Relaxed crystal structures

Cs2KMg2F7 (I4/mmm), relaxed in r2SCAN:
{"group": "I4/mmm", "cell": {"a": 4.094, "c": 22.824}, "sites": [["Cs", "4e", 0, 0, 0.1848], ["K", "2a", 0, 0, 0], ["Mg", "4e", 0, 0, 0.414], ["F", "2b", 0, 0, 0.5], ["F", "4e", 0, 0, 0.327], ["F", "8g", 0, 0.5, 0.0854]]}

Cs2Ca2TeO6 (R-3), relaxed in r2SCAN:
{"group": "R-3", "cell": {"a": 5.853, "c": 20.907}, "sites": [["Cs", "6c", 0, 0, 0.1791], ["Ca", "6c", 0, 0, 0.3454], ["Te", "3a", 0, 0, 0], ["O", "18f", 0.2874, 0.0174, 0.0516]]}
